Relaxed structures: P4/mbm YB4(100) on I4/mcm Co2B(110)

1 cell of YB4(100) on 2 of Co2B(110), with [001] along [1-1-1]; the film is strained by +4.3% and −0.7% in the plane and −0.5% along its normal. The learned potential PET-MAD placed the film on the substrate, for up to three pairs of terminations. DFT then relaxed up to 6 Å on each side of the interface, with the rest of the substrate held and the rest of the film rigid, and the same atoms of each slab alone.

The interface (48 B, 32 Co and 8 Y atoms), relaxed in r2SCAN+rVV10:
88
Lattice="4.0712 0 0 0.3521 7.2435 0 0 0 40.32" pbc="T T F"
Co 3.694 2.716 6.51
Co 1.835 6.338 6.51
B 0.553 0.905 7.076
B 1.659 2.716 7.076
B 2.765 4.527 7.076
B 3.87 6.338 7.076
Co 2.588 0.905 7.643
Co 0.729 4.527 7.643
Co 0.622 2.106 8.814
Co 2.695 3.326 8.814
Co 2.834 5.728 8.814
Co 0.836 6.948 8.814
Co 2.588 0.905 9.984
Co 0.729 4.527 9.984
B 0.553 0.905 10.551
B 1.659 2.716 10.551
B 2.765 4.527 10.551
B 3.87 6.338 10.551
Co 3.694 2.716 11.118
Co 1.835 6.338 11.118
Co 3.588 0.295 12.288
Co 1.589 1.516 12.288
Co 1.728 3.917 12.288
Co 3.801 5.137 12.288
Co 3.694 2.716 13.459
Co 1.835 6.338 13.459
B 0.553 0.905 14.026
B 1.659 2.716 14.026
B 2.765 4.527 14.026
B 3.87 6.338 14.026
Co 2.589 0.901 14.584
Co 0.726 4.532 14.597
Co 0.624 2.095 15.765
Co 2.701 3.33 15.751
Co 2.829 5.725 15.791
Co 0.825 6.931 15.776
Co 2.566 0.874 16.908
Co 0.71 4.542 16.938
B 1.681 2.789 17.446
B 0.465 0.82 17.509
B 2.755 4.518 17.541
B 3.862 6.302 17.581
Co 3.681 2.699 18.043
Co 1.84 6.316 18.138
Co 1.569 1.501 19.033
Co 1.654 3.902 19.217
Co 3.553 0.254 19.26
Co 3.778 5.063 19.37
B 1.339 0.447 20.703
Y 3.502 2.546 20.894
B 1.491 4.428 21.322
B 1.63 6.138 21.682
B 2.518 0.122 21.941
B 0.104 0.154 21.928
B 1.356 1.409 22.295
B 1.454 3.158 22.599
Y 3.586 5.136 23.206
B 1.649 7.134 23.224
Y 3.389 1.484 24.238
B 1.471 3.529 24.27
B 1.614 6.779 24.911
B 1.503 5.06 25.255
B 0.259 3.814 25.516
B 2.675 3.788 25.515
B 1.431 2.535 25.779
B 1.32 0.82 26.124
B 1.468 4.059 26.763
Y 3.612 6.1 26.802
B 1.289 0.438 27.8
Y 3.439 2.486 27.764
B 1.498 4.439 28.441
B 1.601 6.158 28.772
B 0.075 0.185 29.051
B 2.501 0.164 29.05
B 1.329 1.436 29.306
B 1.437 3.147 29.661
Y 3.55 5.088 30.32
B 1.636 7.157 30.273
Y 3.424 1.577 31.324
B 1.467 3.561 31.335
B 1.594 6.796 31.97
B 1.492 5.084 32.236
B 0.26 3.818 32.625
B 2.676 3.801 32.625
B 1.444 2.574 32.938
B 1.383 0.884 32.96
B 1.477 4.225 33.796
Y 3.527 6.005 33.761

The slab of I4/mcm Co2B(110) alone (16 B and 32 Co atoms), relaxed in r2SCAN+rVV10:
48
Lattice="4.0712 0 0 0.3521 7.2435 0 0 0 25.92" pbc="T T F"
Co 3.694 2.716 6.596
Co 1.835 6.338 6.596
B 0.553 0.905 7.163
B 1.659 2.716 7.163
B 2.765 4.527 7.163
B 3.87 6.338 7.163
Co 2.588 0.905 7.729
Co 0.729 4.527 7.729
Co 0.622 2.106 8.9
Co 2.695 3.326 8.9
Co 2.834 5.728 8.9
Co 0.836 6.948 8.9
Co 2.588 0.905 10.071
Co 0.729 4.527 10.071
B 0.553 0.905 10.637
B 1.659 2.716 10.637
B 2.765 4.527 10.637
B 3.87 6.338 10.637
Co 3.694 2.716 11.204
Co 1.835 6.338 11.204
Co 3.588 0.295 12.375
Co 1.589 1.516 12.375
Co 1.728 3.917 12.375
Co 3.801 5.137 12.375
Co 3.694 2.716 13.545
Co 1.835 6.338 13.545
B 0.553 0.905 14.112
B 1.659 2.716 14.112
B 2.765 4.527 14.112
B 3.87 6.338 14.112
Co 2.589 0.906 14.662
Co 0.728 4.527 14.662
Co 0.629 2.106 15.856
Co 2.688 3.327 15.855
Co 2.838 5.727 15.854
Co 0.832 6.949 15.853
Co 2.59 0.91 17.002
Co 0.728 4.522 17.002
B 0.558 0.906 17.563
B 1.659 2.716 17.577
B 2.76 4.527 17.563
B 3.871 6.338 17.563
Co 3.694 2.717 18.289
Co 1.835 6.338 18.256
Co 3.569 0.307 19.207
Co 1.598 1.503 19.225
Co 1.72 3.93 19.225
Co 3.819 5.126 19.206

The strained slab of P4/mbm YB4(100) alone (32 B and 8 Y atoms), relaxed in r2SCAN+rVV10:
40
Lattice="4.0712 0 0 0.3521 7.2435 0 0 0 26.88" pbc="T T F"
B 1.291 0.582 6.901
Y 3.331 2.291 6.923
B 1.568 4.486 7.804
B 1.619 6.163 7.788
B 0.084 0.177 8.091
B 2.491 0.154 8.085
B 1.315 1.423 8.484
B 1.433 3.125 8.758
Y 3.609 5.16 9.374
B 1.641 7.156 9.384
Y 3.372 1.456 10.407
B 1.46 3.5 10.44
B 1.626 6.753 11.066
B 1.504 5.04 11.422
B 0.254 3.792 11.668
B 2.67 3.768 11.663
B 1.422 2.513 11.95
B 1.315 0.797 12.281
B 1.464 4.036 12.921
Y 3.608 6.076 12.96
Y 3.434 2.462 13.921
B 1.285 0.414 13.958
B 1.493 4.415 14.599
B 1.597 6.134 14.93
B 2.497 0.14 15.208
B 0.071 0.162 15.208
B 1.325 1.412 15.464
B 1.433 3.123 15.819
B 1.632 7.133 16.431
Y 3.545 5.064 16.478
Y 3.419 1.554 17.482
B 1.462 3.537 17.492
B 1.589 6.773 18.127
B 1.487 5.061 18.394
B 0.256 3.794 18.782
B 2.672 3.778 18.783
B 1.379 0.861 19.118
B 1.439 2.55 19.095
Y 3.523 5.981 19.919
B 1.473 4.201 19.954

The interface (48 B, 32 Co and 8 Y atoms), relaxed in r2SCAN+rVV10:
88
Lattice="4.0712 0 0 0.3521 7.2435 0 0 0 40.32" pbc="T T F"
Co 0.622 2.106 6.579
Co 2.695 3.326 6.579
Co 2.834 5.728 6.579
Co 0.836 6.948 6.579
Co 2.588 0.905 7.749
Co 0.729 4.527 7.749
B 0.553 0.905 8.316
B 1.659 2.716 8.316
B 2.765 4.527 8.316
B 3.87 6.338 8.316
Co 3.694 2.716 8.882
Co 1.835 6.338 8.882
Co 3.588 0.295 10.053
Co 1.589 1.516 10.053
Co 1.728 3.917 10.053
Co 3.801 5.137 10.053
Co 3.694 2.716 11.224
Co 1.835 6.338 11.224
B 0.553 0.905 11.79
B 1.659 2.716 11.79
B 2.765 4.527 11.79
B 3.87 6.338 11.79
Co 2.588 0.905 12.357
Co 0.729 4.527 12.357
Co 0.622 2.106 13.528
Co 2.695 3.326 13.528
Co 2.834 5.728 13.528
Co 0.836 6.948 13.528
Co 2.59 0.903 14.707
Co 0.736 4.533 14.686
B 2.77 4.538 15.247
B 0.548 0.905 15.277
B 1.657 2.706 15.26
B 3.869 6.355 15.275
Co 3.693 2.717 15.81
Co 1.829 6.351 15.843
Co 1.585 1.52 17.022
Co 1.729 3.939 16.964
Co 3.807 5.127 16.961
Co 3.598 0.298 17.066
Co 3.663 2.751 18.132
Co 1.784 6.349 18.169
B 1.616 2.778 18.677
B 2.794 4.59 18.746
B 3.772 6.18 18.707
B 0.613 1.098 18.907
Co 2.623 0.837 19.265
Co 0.784 4.535 19.303
B 0.846 0.785 20.632
Y 3.02 3.049 20.908
B 1.01 4.828 21.379
B 1.16 6.527 21.666
B 2.064 0.533 21.846
B 3.721 0.554 21.862
B 0.892 1.815 22.219
B 0.998 3.557 22.579
B 0.861 0.323 23.165
Y 3.126 5.571 23.216
Y 2.955 1.905 24.195
B 1.038 3.941 24.243
B 1.207 7.215 24.858
B 1.08 5.489 25.212
B 2.248 4.214 25.483
B 3.903 4.24 25.486
B 1.001 2.961 25.746
B 0.894 1.25 26.086
B 1.042 4.49 26.726
Y 3.187 6.53 26.765
Y 3.013 2.916 27.726
B 0.864 0.868 27.763
B 1.072 4.869 28.403
B 1.176 6.588 28.735
B 2.076 0.594 29.013
B 3.721 0.616 29.013
B 0.904 1.866 29.269
B 1.012 3.577 29.624
B 0.859 0.343 30.235
Y 3.124 5.518 30.282
Y 2.998 2.008 31.287
B 1.041 3.991 31.297
B 1.168 7.227 31.932
B 1.066 5.515 32.199
B 2.251 4.232 32.588
B 3.906 4.248 32.587
B 0.958 1.315 32.922
B 1.018 3.004 32.9
Y 3.102 6.435 33.724
B 1.052 4.655 33.759
